Relaxed point defects in InAl2As3 (Cc)

Each is one defect in a periodic cell, named by the atoms that it adds and removes. Nearby atoms may have rearranged, and its site needn't be the most stable one. Unless it was free, the lattice is the bulk crystal's, which may come from another functional.

Cd in place of one In atom (Al16As24CdIn7, charge -1), relaxed in r2SCAN+rVV10:
48
Lattice="-5.8972 6.152 6.688 -5.8972 -6.152 6.688 8.29 6.152 6.6902" pbc="T T T"
As 0.06 1.152 2.588
In -1.148 -1.03 3.326
As -4.633 -2.943 5.808
As -4.827 1.003 5.794
As -1.093 3.206 5.821
As -1.115 -1.148 5.946
As 2.417 4.993 5.944
As -4.667 5.011 5.957
Al -5.876 -1.045 6.673
In -2.351 1.054 6.661
Al -5.87 3.044 6.674
Al 1.199 3.021 6.703
Al -2.366 5.119 6.684
Al 4.744 5.153 6.669
As -5.996 -1.02 9.139
As -5.828 2.943 9.15
As -2.446 5.145 9.15
As 4.658 5.138 9.13
As -2.271 -3.221 9.155
As 1.282 2.929 9.166
As -2.309 1.143 9.276
As 1.249 7.292 9.287
Al -7.056 -3.06 10.041
In -3.52 -1.069 10.015
Al -7.07 1.015 10.031
Al -3.532 3.119 10.031
In 0.031 5.079 10.023
Al -3.55 7.172 10.044
Al 3.576 7.163 10.028
Al 0.004 1.015 10.05
Al 3.587 3.128 10.059
As -7.169 1.005 12.491
As -0.082 1.006 12.48
As -3.455 3.213 12.501
As -3.6 7.16 12.503
As 0.103 9.365 12.501
As 0.079 4.993 12.638
Cd 2.397 1.069 13.343
In -4.694 1.054 13.358
Al -8.258 3.038 13.368
Al -1.15 3.004 13.366
Al -4.699 5.137 13.385
In -1.122 7.208 13.374
As -1.071 2.934 15.838
As -4.786 5.144 15.841
As -1.103 7.291 15.986
Al -5.871 3.12 16.724
In -2.307 5.072 16.744
